Relaxed structures: Imma Ca3GeO(121) on Fm-3m Mg2Sn(110)

1 cell of Ca3GeO(121) on 2 of Mg2Sn(110), with [1-11] along [001]; the film is strained by +1.5% and +1.1% in the plane and −0.5% along its normal. The learned potential PET-MAD placed the film on the substrate, for up to three pairs of terminations. DFT then relaxed up to 6 Å on each side of the interface, with the rest of the substrate held and the rest of the film rigid, and the same atoms of each slab alone.

The interface (42 Ca, 14 Ge, 40 Mg, 14 O and 20 Sn atoms), relaxed in r2SCAN+rVV10:
130
Lattice="0 6.7374 0 -9.5282 0 0 0 0 60.48" pbc="T T F"
Sn -7.144 3.37 7.427
Sn -2.38 3.37 7.427
Mg -9.525 1.825 7.711
Mg -4.761 1.825 7.711
Mg -9.525 4.908 7.713
Mg -4.761 4.908 7.713
Sn -4.766 0 9.922
Sn -0.001 0 9.922
Mg -7.146 1.732 9.895
Mg -2.381 1.732 9.895
Mg -7.143 5.004 9.892
Mg -2.379 5.004 9.892
Mg -4.764 1.684 12.318
Mg 0 1.684 12.318
Sn -7.146 3.369 12.318
Sn -2.382 3.369 12.318
Mg -4.764 5.053 12.318
Mg 0 5.053 12.318
Sn -4.764 0 14.7
Sn 0 0 14.7
Mg -7.146 1.684 14.7
Mg -2.382 1.684 14.7
Mg -7.146 5.053 14.7
Mg -2.382 5.053 14.7
Mg -4.764 1.684 17.082
Mg 0 1.684 17.082
Sn -7.146 3.369 17.082
Sn -2.382 3.369 17.082
Mg -4.764 5.053 17.082
Mg 0 5.053 17.082
Sn -4.764 0 19.464
Sn 0 0 19.464
Mg -7.146 1.684 19.464
Mg -2.382 1.684 19.464
Mg -7.146 5.053 19.464
Mg -2.382 5.053 19.464
Mg -4.764 1.684 21.846
Mg 0 1.684 21.846
Sn -7.146 3.369 21.846
Sn -2.382 3.369 21.846
Mg -4.764 5.053 21.846
Mg 0 5.053 21.846
Sn -4.764 0 24.228
Sn 0 0 24.228
Mg -7.146 1.684 24.228
Mg -2.382 1.684 24.228
Mg -7.146 5.053 24.228
Mg -2.382 5.053 24.228
Mg -4.767 1.708 26.557
Mg -0.001 1.714 26.555
Sn -7.147 3.446 26.698
Sn -2.385 3.444 26.705
Mg -4.766 5.125 26.665
Mg -0.001 5.124 26.667
Mg -7.149 1.286 28.476
Mg -2.386 1.273 28.473
Sn -4.77 6.66 29.072
Sn -0.001 6.675 29.065
Mg -7.169 4.939 29.502
Mg -2.368 4.946 29.491
Ca -4.754 2.793 30.661
Ca -0.022 2.748 30.751
Ca -7.139 0.72 31.963
Ca -2.408 0.655 32.002
Ge -7.136 3.985 32.092
Ge -2.402 4.015 32.096
O -4.772 0.946 32.187
O -0.006 0.934 32.212
Ca -9.474 5.658 33.338
Ca -4.845 5.792 33.519
Ca -4.776 2.4 33.8
Ca -0.01 2.258 33.956
Ge -7.114 0.756 35.332
O -4.764 4.182 35.339
O -0.021 4.203 35.329
Ca -2.389 4.345 35.252
Ge -2.401 0.77 35.353
Ca -7.165 4.158 35.422
Ca -4.583 2.379 36.838
Ca -0.008 6.031 36.834
Ca -0.208 2.654 37.117
Ca -4.787 5.741 37.121
Ca -7.165 0.984 38.499
O -4.784 0.836 38.631
O -0.022 0.836 38.63
Ge -7.165 4.203 38.629
Ge -2.41 4.206 38.627
Ca -2.405 0.689 38.763
Ca -4.784 2.671 40.142
Ca -9.358 5.756 40.146
Ca -0.034 2.381 40.428
Ca -4.983 6.032 40.425
Ca -2.412 4.362 41.807
Ge -7.185 0.846 41.934
Ge -2.412 0.843 41.936
O -4.797 4.213 41.938
O -0.031 4.214 41.938
Ca -7.181 4.066 42.071
Ca -0.031 6.049 43.449
Ca -4.605 2.396 43.453
Ca -0.231 2.672 43.732
Ca -4.809 5.759 43.736
Ca -7.188 1.002 45.114
O -4.806 0.854 45.246
O -0.044 0.853 45.245
Ge -7.187 4.221 45.244
Ge -2.433 4.223 45.241
Ca -2.428 0.706 45.378
Ca -4.806 2.689 46.757
Ca -9.381 5.774 46.76
Ca -0.057 2.399 47.043
Ca -5.006 6.05 47.039
Ca -2.429 4.377 48.442
O -4.828 4.233 48.514
O -0.046 4.218 48.512
Ge -7.235 0.853 48.556
Ge -2.471 0.866 48.561
Ca -7.196 4.066 48.621
Ca -0.235 2.502 50.094
Ca -4.859 5.959 50.093
Ca -4.683 2.57 50.337
Ca -9.514 5.889 50.336
Ge -7.192 4.21 51.712
Ge -2.428 4.261 51.691
O -4.809 0.517 51.937
Ca -7.19 0.96 51.876
O -0.068 1.202 51.932
Ca -2.422 0.75 51.959
Ca -0.059 3.218 53.103
Ca -4.846 5.243 53.111

The strained slab of Imma Ca3GeO(121) alone (42 Ca, 14 Ge and 14 O atoms), relaxed in r2SCAN+rVV10:
70
Lattice="0 6.7374 0 -9.5282 0 0 0 0 35.84" pbc="T T F"
Ca -4.76 3.041 6.746
Ca -0.03 3.008 6.805
Ca -2.405 0.733 8.021
Ca -7.152 0.822 7.993
O -0.015 1.045 8.017
O -4.774 1.064 7.979
Ge -7.148 4.068 8.161
Ge -2.404 4.108 8.156
Ca -9.474 5.723 9.353
Ca -4.854 5.8 9.484
Ca -4.768 2.414 9.785
Ca -0.025 2.324 9.909
Ca -2.395 4.367 11.244
Ge -7.124 0.78 11.283
Ge -2.397 0.801 11.309
O -4.766 4.195 11.328
O -0.026 4.226 11.328
Ca -7.166 4.169 11.398
Ca -4.585 2.399 12.818
Ca -0.011 6.051 12.814
Ca -0.211 2.675 13.097
Ca -4.789 5.761 13.101
Ca -7.168 1.004 14.479
O -4.786 0.857 14.611
O -0.024 0.856 14.61
Ge -7.167 4.224 14.608
Ge -2.413 4.226 14.606
Ca -2.408 0.709 14.743
Ca -4.786 2.692 16.122
Ca -9.361 5.777 16.125
Ca -0.036 2.402 16.408
Ca -4.986 6.052 16.404
Ca -2.415 4.382 17.786
Ge -7.188 0.867 17.913
Ge -2.414 0.864 17.916
O -4.8 4.234 17.917
O -0.033 4.234 17.918
Ca -7.183 4.087 18.05
Ca -4.608 2.417 19.433
Ca -0.033 6.069 19.429
Ca -0.233 2.692 19.712
Ca -4.812 5.779 19.715
Ca -7.19 1.022 21.094
O -4.809 0.875 21.225
O -0.047 0.874 21.225
Ge -7.189 4.241 21.223
Ge -2.435 4.244 21.221
Ca -2.43 0.727 21.358
Ca -4.808 2.709 22.736
Ca -9.383 5.794 22.74
Ca -0.059 2.419 23.023
Ca -5.008 6.07 23.019
Ca -2.431 4.397 24.422
Ge -7.237 0.873 24.536
Ge -2.474 0.886 24.541
O -0.048 4.239 24.491
O -4.831 4.253 24.494
Ca -7.198 4.086 24.601
Ca -0.237 2.523 26.073
Ca -4.861 5.979 26.073
Ca -4.685 2.591 26.316
Ca -9.517 5.91 26.316
Ge -7.194 4.23 27.692
Ge -2.43 4.281 27.67
O -4.812 0.538 27.917
Ca -2.424 0.771 27.939
Ca -7.192 0.98 27.855
O -0.07 1.223 27.911
Ca -0.061 3.239 29.083
Ca -4.848 5.263 29.09

The interface (42 Ca, 14 Ge, 40 Mg, 14 O and 20 Sn atoms), relaxed in r2SCAN+rVV10:
130
Lattice="0 6.7374 0 -9.5282 0 0 0 0 60.48" pbc="T T F"
Sn -7.144 3.37 7.29
Sn -2.38 3.37 7.29
Mg -9.525 1.825 7.574
Mg -4.761 1.825 7.574
Mg -9.525 4.908 7.576
Mg -4.761 4.908 7.576
Sn -4.766 0 9.785
Sn -0.001 0 9.785
Mg -7.146 1.732 9.758
Mg -2.381 1.732 9.758
Mg -7.143 5.004 9.755
Mg -2.379 5.004 9.755
Mg -4.764 1.684 12.181
Mg 0 1.684 12.181
Sn -7.146 3.369 12.181
Sn -2.382 3.369 12.181
Mg -4.764 5.053 12.181
Mg 0 5.053 12.181
Sn -4.764 0 14.563
Sn 0 0 14.563
Mg -7.146 1.684 14.563
Mg -2.382 1.684 14.563
Mg -7.146 5.053 14.563
Mg -2.382 5.053 14.563
Mg -4.764 1.684 16.945
Mg 0 1.684 16.945
Sn -7.146 3.369 16.945
Sn -2.382 3.369 16.945
Mg -4.764 5.053 16.945
Mg 0 5.053 16.945
Sn -4.764 0 19.327
Sn 0 0 19.327
Mg -7.146 1.684 19.327
Mg -2.382 1.684 19.327
Mg -7.146 5.053 19.327
Mg -2.382 5.053 19.327
Mg -4.764 1.684 21.709
Mg 0 1.684 21.709
Sn -7.146 3.369 21.709
Sn -2.382 3.369 21.709
Mg -4.764 5.053 21.709
Mg 0 5.053 21.709
Sn -4.764 0 24.091
Sn 0 0 24.091
Mg -7.146 1.684 24.091
Mg -2.382 1.684 24.091
Mg -7.146 5.053 24.091
Mg -2.382 5.053 24.091
Mg -4.748 1.628 26.486
Mg 0 1.684 26.482
Sn -7.14 3.373 26.522
Sn -2.376 3.364 26.545
Mg -9.524 5.109 26.486
Mg -4.755 5.053 26.483
Sn -9.513 0.073 28.859
Mg -6.978 1.682 28.863
Mg -7.299 5.009 28.936
Mg -2.202 5.041 28.922
Sn -4.753 6.662 28.859
Mg -2.545 1.734 28.99
Ca -9.471 2.251 31.026
Ca -4.727 4.486 31.028
Ca -7.079 0.042 31.953
Ca -2.316 6.699 32.051
Ge -7.091 3.363 32.207
Ge -2.329 3.368 32.154
O -9.455 0.233 32.341
O -4.715 6.504 32.344
Ca -4.708 1.749 33.541
Ca -9.385 4.989 33.537
Ca -9.462 1.493 34.114
Ca -4.83 5.244 34.114
Ca -2.33 3.482 35.359
Ge -7.095 0.013 35.514
O -4.704 3.341 35.495
O -9.489 3.398 35.496
Ge -2.322 6.724 35.49
Ca -7.096 3.262 35.577
Ca -4.522 1.548 36.996
Ca -9.475 5.2 36.992
Ca -0.147 1.824 37.275
Ca -4.726 4.91 37.278
Ca -7.104 0.153 38.657
O -9.489 0.005 38.788
O -4.723 0.006 38.789
Ge -7.103 3.373 38.786
Ge -2.349 3.375 38.784
Ca -2.344 6.595 38.921
Ca -4.722 1.841 40.299
Ca -9.297 4.926 40.303
Ca -9.501 1.55 40.586
Ca -4.922 5.201 40.582
Ca -2.351 3.531 41.964
Ge -7.124 0.015 42.092
Ge -2.35 0.013 42.094
O -9.498 3.383 42.096
O -4.736 3.382 42.095
Ca -7.119 3.235 42.228
Ca -4.544 1.566 43.611
Ca -9.497 5.218 43.607
Ca -0.169 1.841 43.89
Ca -4.748 4.928 43.893
Ca -7.126 0.171 45.272
O -9.511 0.023 45.403
O -4.745 0.023 45.403
Ge -7.125 3.39 45.401
Ge -2.371 3.393 45.399
Ca -2.366 6.613 45.536
Ca -4.744 1.858 46.914
Ca -9.319 4.943 46.918
Ca -9.523 1.568 47.201
Ca -4.944 5.219 47.197
Ca -2.375 3.534 48.618
Ge -7.142 0.034 48.695
Ge -2.365 0.024 48.694
O -9.513 3.37 48.673
O -4.774 3.419 48.672
Ca -7.142 3.245 48.783
Ca -4.615 1.571 50.101
Ca -9.482 5.227 50.096
Ca -0.119 1.828 50.62
Ca -4.828 4.965 50.621
Ge -7.175 3.373 51.874
Ge -2.409 3.422 51.854
Ca -7.166 0.113 51.96
O -4.768 0.326 52.006
O -0.022 6.458 52.013
Ca -2.402 6.664 52.016
Ca -4.771 2.303 53.201
Ca -9.525 4.481 53.203

The strained slab of Imma Ca3GeO(121) alone (42 Ca, 14 Ge and 14 O atoms), relaxed in r2SCAN+rVV10:
70
Lattice="0 6.7374 0 -9.5282 0 0 0 0 35.84" pbc="T T F"
Ca -9.479 2.285 6.81
Ca -4.705 4.457 6.813
Ca -7.073 0.063 7.988
O -9.455 0.302 8.005
O -4.704 6.442 8.009
Ca -2.311 6.685 8.044
Ge -2.31 3.39 8.148
Ge -7.073 3.349 8.164
Ca -4.674 1.784 9.402
Ca -9.382 4.958 9.395
Ca -9.479 1.544 9.901
Ca -4.801 5.198 9.9
Ca -2.319 3.491 11.239
Ge -7.086 0.006 11.305
O -4.692 3.344 11.335
O -9.479 3.4 11.336
Ge -2.312 6.734 11.305
Ca -7.086 3.263 11.403
Ca -4.512 1.55 12.82
Ca -9.466 5.202 12.816
Ca -0.137 1.826 13.099
Ca -4.716 4.912 13.103
Ca -7.094 0.155 14.481
O -9.479 0.007 14.612
O -4.713 0.008 14.613
Ge -7.094 3.375 14.611
Ge -2.339 3.377 14.608
Ca -2.334 6.597 14.745
Ca -4.713 1.843 16.123
Ca -9.287 4.928 16.127
Ca -9.492 1.553 16.41
Ca -4.913 5.203 16.406
Ca -2.341 3.533 17.788
Ge -7.115 0.018 17.916
Ge -2.341 0.015 17.918
O -9.489 3.385 17.92
O -4.726 3.385 17.919
Ca -7.11 3.238 18.052
Ca -4.535 1.568 19.434
Ca -9.488 5.22 19.431
Ca -0.16 1.843 19.713
Ca -4.739 4.93 19.717
Ca -7.117 0.173 21.096
O -9.502 0.025 21.227
O -4.736 0.025 21.227
Ge -7.116 3.392 21.225
Ge -2.362 3.395 21.223
Ca -2.357 6.615 21.36
Ca -4.735 1.86 22.738
Ca -9.31 4.945 22.742
Ca -9.514 1.57 23.025
Ca -4.935 5.221 23.021
Ca -2.366 3.536 24.442
Ge -7.133 0.036 24.519
Ge -2.356 0.026 24.518
O -9.504 3.372 24.497
O -4.765 3.421 24.496
Ca -7.132 3.247 24.607
Ca -4.606 1.573 25.925
Ca -9.472 5.229 25.92
Ca -0.11 1.83 26.444
Ca -4.819 4.967 26.445
Ge -7.166 3.375 27.698
Ge -2.4 3.424 27.678
Ca -7.157 0.115 27.784
O -4.758 0.328 27.83
O -0.013 6.461 27.837
Ca -2.393 6.666 27.84
Ca -4.761 2.305 29.025
Ca -9.516 4.484 29.027
